Relaxed structures from a DFT study of MoOCl4 adsorbed on amorphous SiO2 with 4.1 Si-CH3 per nm²

They can include metastable forms and reference structures, such as a clean host or a free molecule. Learned potentials proposed many of the starting structures, and made any amorphous part.

A slab (C6Cl4H24MoO55Si29), relaxed in r2SCAN+rVV10 with the first 34 atoms held:
119
Lattice="12.0481 0 0 -0.1842 12.0409 0 0 0 32" pbc="T T F"
H 6.495 8.504 5
H 1.397 2.37 5.221
H 5.891 4.253 5.189
H 11.44 11.547 5.236
O 0.269 11.591 5.618
O 0.771 2.226 5.933
O 8.161 3.645 6.092
H 10.633 4.226 6.212
Si 6.606 3.958 6.436
Si 6.571 8.685 6.449
Si 0.771 0.764 6.654
O 7.192 10.182 6.744
H 2.94 4.14 6.884
Si 9.444 3.98 7.027
O 5.941 2.668 7.147
O 7.549 7.546 7.092
O 5.076 8.57 7.086
O 2.237 0.405 7.21
O 6.488 5.182 7.481
O 9.145 0.083 7.704
O 11.695 0.874 7.784
O 9.067 5.368 7.81
O 3.884 10.753 7.875
O 9.703 2.679 7.951
Si 7.654 6.183 7.968
Si 7.948 10.878 8
Si 3.326 0.06 8.346
Si 10.2 1.178 8.301
Si 4.285 9.267 8.312
O 8.806 9.659 8.647
O 2.967 8.441 8.835
O 6.863 11.426 9.101
O 5.329 9.28 9.562
O 2.308 11.819 9.685
Si 2.995 4.306 8.334
O 2.988 5.9 8.479
O 4.468 1.164 8.658
Si 5.355 2.518 8.665
O 4.363 3.743 8.986
O 1.773 3.631 9.165
O 7.332 6.454 9.528
Si 2.849 7.031 9.594
O 6.509 2.621 9.816
O 10.331 1.086 9.901
Si 9.225 9.486 10.204
O 1.421 6.82 10.337
O 10.703 10.049 10.442
O 11.704 3.272 10.579
O 4.148 7.027 10.581
Si 1.274 3.342 10.681
O 9.044 7.975 10.715
Si 7.105 11.454 10.71
O 9.012 3.142 10.819
Si 10.435 2.334 10.931
Si 4.981 8.397 10.915
Si 7.568 2.406 11.026
Si 7.706 7.088 10.964
Si 2.026 0.32 11.131
O 7.922 0.838 11.068
O 8.205 10.356 11.093
O 1.972 1.956 11.204
O 0.34 11.859 11.36
O 6.424 7.959 11.513
O 1.65 4.597 11.675
O 5.884 11.216 11.742
Si 1.168 6.16 11.805
O 3.964 9.249 11.842
Si 11.457 10.612 11.754
O 8.068 5.993 12.073
O 0.334 9.364 12.199
O 2.797 11.669 12.249
O 10.729 1.775 12.405
O 11.717 6.211 12.435
O 7.05 2.719 12.538
O 1.952 7.203 12.798
Si 3.383 10.306 12.929
O 10.412 11.199 12.866
H 10.388 4.312 13.167
H 8.913 3.442 13.305
Si 1.164 8.551 13.329
Si 6 11.181 13.402
Si 10.323 0.658 13.507
Si 8.568 5.842 13.629
H 7.121 9.069 13.696
H 8.324 10.347 13.711
C 9.473 4.24 13.756
O 6.21 0.663 13.928
O 8.762 0.972 13.862
Si 7.347 1.803 13.894
O 2.269 9.585 13.866
O 4.573 10.644 13.94
Si 11.327 6.646 14
O 9.733 6.951 14.008
C 7.323 10.084 14.041
Cl 3.244 2.802 14.065
H 6.271 5.477 14.399
O 0.061 8.039 14.39
H 6.769 7.146 14.649
H 0.376 0.707 14.747
C 7.102 6.108 14.718
H 9.744 3.97 14.775
H -0.032 4.383 14.797
C 11.37 0.836 15.006
H 7.293 10.088 15.133
C -0.072 5.393 15.201
H 6.192 3.348 15.379
H 11.251 1.819 15.464
C 7.106 2.753 15.452
H 0.945 5.69 15.471
H 7.91 3.424 15.734
H 11.12 0.08 15.754
H 7.313 5.898 15.768
H 11.392 5.369 16.124
Cl 3.452 0.517 16.227
H 6.969 2.025 16.255
Mo 3.143 2.771 16.339
Cl 3.805 4.978 16.256
O 1.536 2.9 16.709
Cl 4.241 2.696 18.351

A slab (C6Cl4H24MoO55Si29), relaxed in r2SCAN+rVV10 with the first 34 atoms held:
119
Lattice="12.0481 0 0 -0.1842 12.0409 0 0 0 32" pbc="T T F"
H 6.495 8.504 5
H 1.397 2.37 5.221
H 5.891 4.253 5.189
H 11.44 11.547 5.236
O 0.269 11.591 5.618
O 0.771 2.226 5.933
O 8.161 3.645 6.092
H 10.633 4.226 6.212
Si 6.606 3.958 6.436
Si 6.571 8.685 6.449
Si 0.771 0.764 6.654
O 7.192 10.182 6.744
H 2.94 4.14 6.884
Si 9.444 3.98 7.027
O 5.941 2.668 7.147
O 7.549 7.546 7.092
O 5.076 8.57 7.086
O 2.237 0.405 7.21
O 6.488 5.182 7.481
O 9.145 0.083 7.704
O 11.695 0.874 7.784
O 9.067 5.368 7.81
O 3.884 10.753 7.875
O 9.703 2.679 7.951
Si 7.654 6.183 7.968
Si 7.948 10.878 8
Si 3.326 0.06 8.346
Si 10.2 1.178 8.301
Si 4.285 9.267 8.312
O 8.806 9.659 8.647
O 2.967 8.441 8.835
O 6.863 11.426 9.101
O 5.329 9.28 9.562
O 2.308 11.819 9.685
Si 2.995 4.306 8.334
O 2.987 5.9 8.479
O 4.469 1.164 8.658
Si 5.355 2.518 8.666
O 4.363 3.744 8.986
O 1.773 3.631 9.164
O 7.332 6.454 9.528
Si 2.849 7.031 9.594
O 6.509 2.622 9.816
O 10.331 1.085 9.901
Si 9.225 9.485 10.204
O 1.421 6.822 10.338
O 10.704 10.048 10.441
O 11.703 3.271 10.578
O 4.148 7.027 10.581
Si 1.274 3.341 10.68
O 9.044 7.975 10.716
Si 7.105 11.454 10.71
O 9.012 3.142 10.819
Si 10.435 2.334 10.931
Si 4.981 8.397 10.915
Si 7.568 2.406 11.027
Si 7.706 7.088 10.964
Si 2.027 0.321 11.131
O 7.921 0.838 11.067
O 8.205 10.356 11.093
O 1.972 1.957 11.205
O 0.34 11.859 11.36
O 6.423 7.959 11.513
O 1.649 4.598 11.674
O 5.884 11.216 11.742
Si 1.167 6.161 11.804
O 3.963 9.249 11.84
Si 11.458 10.612 11.752
O 8.068 5.993 12.074
O 0.337 9.364 12.196
O 2.798 11.669 12.25
O 10.729 1.774 12.405
O 11.715 6.212 12.434
O 7.05 2.718 12.54
O 1.951 7.202 12.799
Si 3.383 10.306 12.929
O 10.414 11.197 12.866
H 10.391 4.312 13.165
H 8.918 3.438 13.305
Si 1.164 8.552 13.328
Si 6.001 11.18 13.402
Si 10.323 0.656 13.506
Si 8.568 5.839 13.629
H 7.119 9.068 13.7
H 8.324 10.344 13.708
C 9.476 4.239 13.755
O 6.209 0.662 13.929
O 8.761 0.968 13.86
Si 7.348 1.801 13.894
O 2.269 9.585 13.866
O 4.574 10.641 13.939
Si 11.327 6.647 14
O 9.733 6.949 14.01
C 7.324 10.083 14.041
Cl 3.195 2.869 14.091
H 6.276 5.46 14.406
O 0.059 8.042 14.388
H 6.761 7.134 14.646
H 0.376 0.704 14.746
C 7.103 6.099 14.72
H 9.749 3.969 14.773
H -0.032 4.384 14.801
C 11.37 0.835 15.005
H 7.297 10.09 15.134
C -0.066 5.397 15.2
H 6.184 3.322 15.397
H 11.252 1.819 15.461
C 7.112 2.748 15.455
H 0.954 5.691 15.459
H 7.907 3.435 15.724
H 11.119 0.08 15.754
H 7.317 5.896 15.77
H 11.407 5.379 16.128
Cl 3.353 0.499 16.165
H 7.003 2.017 16.26
Mo 3.106 2.756 16.363
Cl 3.827 4.945 16.356
O 1.506 2.914 16.749
Cl 4.216 2.575 18.361

A slab (C6Cl4H24MoO55Si29), relaxed in r2SCAN+rVV10 with the first 34 atoms held:
119
Lattice="12.0481 0 0 -0.1842 12.0409 0 0 0 32" pbc="T T F"
H 6.495 8.504 5
H 1.397 2.37 5.221
H 5.891 4.253 5.189
H 11.44 11.547 5.236
O 0.269 11.591 5.618
O 0.771 2.226 5.933
O 8.161 3.645 6.092
H 10.633 4.226 6.212
Si 6.606 3.958 6.436
Si 6.571 8.685 6.449
Si 0.771 0.764 6.654
O 7.192 10.182 6.744
H 2.94 4.14 6.884
Si 9.444 3.98 7.027
O 5.941 2.668 7.147
O 7.549 7.546 7.092
O 5.076 8.57 7.086
O 2.237 0.405 7.21
O 6.488 5.182 7.481
O 9.145 0.083 7.704
O 11.695 0.874 7.784
O 9.067 5.368 7.81
O 3.884 10.753 7.875
O 9.703 2.679 7.951
Si 7.654 6.183 7.968
Si 7.948 10.878 8
Si 3.326 0.06 8.346
Si 10.2 1.178 8.301
Si 4.285 9.267 8.312
O 8.806 9.659 8.647
O 2.967 8.441 8.835
O 6.863 11.426 9.101
O 5.329 9.28 9.562
O 2.308 11.819 9.685
Si 2.996 4.307 8.334
O 2.989 5.9 8.48
O 4.468 1.164 8.658
Si 5.355 2.518 8.665
O 4.364 3.744 8.986
O 1.774 3.632 9.165
O 7.331 6.455 9.527
Si 2.849 7.031 9.595
O 6.51 2.62 9.815
O 10.332 1.086 9.901
Si 9.224 9.486 10.204
O 1.421 6.819 10.339
O 10.703 10.05 10.443
O 11.705 3.273 10.578
O 4.147 7.028 10.582
Si 1.275 3.342 10.681
O 9.044 7.975 10.714
Si 7.105 11.454 10.71
O 9.012 3.143 10.817
Si 10.436 2.336 10.93
Si 4.981 8.397 10.916
Si 7.569 2.406 11.025
Si 7.706 7.088 10.963
Si 2.026 0.32 11.13
O 7.923 0.838 11.068
O 8.204 10.355 11.093
O 1.972 1.956 11.204
O 0.339 11.859 11.361
O 6.424 7.96 11.512
O 1.652 4.597 11.677
O 5.883 11.217 11.741
Si 1.17 6.16 11.807
O 3.966 9.25 11.844
Si 11.456 10.613 11.755
O 8.068 5.993 12.072
O 0.332 9.364 12.203
O 2.797 11.669 12.249
O 10.729 1.778 12.405
O 11.719 6.209 12.44
O 7.051 2.72 12.537
O 1.954 7.205 12.798
Si 3.383 10.307 12.93
O 10.412 11.202 12.868
H 10.386 4.314 13.173
H 8.907 3.45 13.302
Si 1.164 8.552 13.33
Si 6 11.182 13.401
Si 10.325 0.663 13.509
Si 8.568 5.848 13.628
H 7.123 9.071 13.69
H 8.323 10.351 13.713
C 9.469 4.244 13.758
O 6.214 0.664 13.925
O 8.765 0.978 13.867
Si 7.348 1.806 13.893
O 2.269 9.586 13.866
O 4.572 10.65 13.941
Cl 3.317 2.773 14.031
Si 11.325 6.648 14.003
O 9.733 6.958 14.003
C 7.322 10.085 14.039
H 6.265 5.504 14.388
O 0.064 8.039 14.393
H 0.381 0.712 14.744
C 7.103 6.12 14.717
H 6.784 7.162 14.659
H 9.736 3.97 14.777
H -0.035 4.387 14.806
C 11.375 0.84 15.006
H 7.289 10.084 15.132
C 11.96 5.396 15.212
C 7.098 2.762 15.447
H 6.207 3.387 15.352
H 11.256 1.824 15.463
H 0.921 5.697 15.503
H 11.127 0.084 15.753
H 7.917 3.407 15.75
H 7.307 5.895 15.765
Cl 3.769 5.072 16.117
H 11.358 5.365 16.123
H 6.919 2.038 16.246
Cl 3.634 0.605 16.301
Mo 3.209 2.844 16.303
O 1.595 2.912 16.658
Cl 4.287 2.921 18.327

A slab (C6Cl4H24MoO55Si29), relaxed in r2SCAN+rVV10 with the first 34 atoms held:
119
Lattice="12.0481 0 0 -0.1842 12.0409 0 0 0 32" pbc="T T F"
H 6.495 8.504 5
H 1.397 2.37 5.221
H 5.891 4.253 5.189
H 11.44 11.547 5.236
O 0.269 11.591 5.618
O 0.771 2.226 5.933
O 8.161 3.645 6.092
H 10.633 4.226 6.212
Si 6.606 3.958 6.436
Si 6.571 8.685 6.449
Si 0.771 0.764 6.654
O 7.192 10.182 6.744
H 2.94 4.14 6.884
Si 9.444 3.98 7.027
O 5.941 2.668 7.147
O 7.549 7.546 7.092
O 5.076 8.57 7.086
O 2.237 0.405 7.21
O 6.488 5.182 7.481
O 9.145 0.083 7.704
O 11.695 0.874 7.784
O 9.067 5.368 7.81
O 3.884 10.753 7.875
O 9.703 2.679 7.951
Si 7.654 6.183 7.968
Si 7.948 10.878 8
Si 3.326 0.06 8.346
Si 10.2 1.178 8.301
Si 4.285 9.267 8.312
O 8.806 9.659 8.647
O 2.967 8.441 8.835
O 6.863 11.426 9.101
O 5.329 9.28 9.562
O 2.308 11.819 9.685
Si 2.997 4.3 8.333
O 2.993 5.896 8.468
O 4.467 1.164 8.656
Si 5.354 2.516 8.664
O 4.366 3.743 8.986
O 1.78 3.621 9.166
O 7.336 6.443 9.533
Si 2.857 7.026 9.582
O 6.508 2.613 9.811
O 10.33 1.086 9.9
Si 9.214 9.485 10.21
O 1.424 6.82 10.315
O 10.686 10.05 10.483
O 11.694 3.28 10.56
O 4.152 7.02 10.572
Si 1.265 3.333 10.677
O 9.042 7.971 10.712
Si 7.095 11.456 10.712
O 9.001 3.146 10.81
Si 10.426 2.344 10.919
Si 4.984 8.39 10.911
Si 7.562 2.401 11.025
Si 7.708 7.082 10.969
Si 2.016 0.305 11.134
O 7.926 0.836 11.068
O 8.182 10.345 11.096
O 1.942 1.942 11.213
O 0.342 11.816 11.382
O 6.423 7.952 11.511
O 1.638 4.595 11.668
O 5.865 11.236 11.736
Si 1.162 6.16 11.775
O 3.97 9.238 11.843
Si 11.427 10.606 11.806
O 8.072 6.009 12.099
O 2.791 11.652 12.246
O 0.24 9.332 12.309
O 10.722 1.793 12.393
O 11.704 6.248 12.38
O 7.031 2.719 12.53
O 1.942 7.191 12.785
Si 3.38 10.293 12.926
O 10.398 11.233 12.909
H 10.344 4.295 13.133
H 8.863 3.447 13.298
Si 1.155 8.516 13.364
Si 5.98 11.195 13.398
Si 10.311 0.705 13.521
H 7.119 9.085 13.631
C 9.447 4.228 13.749
Si 8.576 5.847 13.652
H 8.304 10.377 13.731
O 6.197 0.671 13.933
O 8.747 1 13.867
Si 7.325 1.819 13.899
O 2.272 9.553 13.854
O 4.556 10.653 13.942
Si 11.365 6.557 13.982
O 9.786 6.908 14.038
C 7.298 10.088 14.021
H 0.1 4.249 14.418
H 6.3 5.521 14.518
O 0.117 7.933 14.481
H 0.368 0.864 14.749
H 6.817 7.199 14.67
H 9.741 3.939 14.755
C 7.145 6.163 14.772
C 11.36 0.984 15.001
C 0.059 5.181 14.981
H 7.235 10.048 15.111
H 1.084 5.475 15.221
H 11.217 1.999 15.379
C 7.08 2.772 15.451
H 6.067 3.179 15.465
H 7.778 3.58 15.638
H 11.127 0.287 15.806
H 7.405 6.001 15.819
H 11.597 4.996 15.925
Cl 9.979 9.808 16.176
H 7.152 2.058 16.276
Cl 1.017 10.477 16.587
Cl 10.361 6.931 17.387
Mo 11.679 8.833 17.351
Cl 1.451 7.452 17.499
O 11.445 9.347 18.901
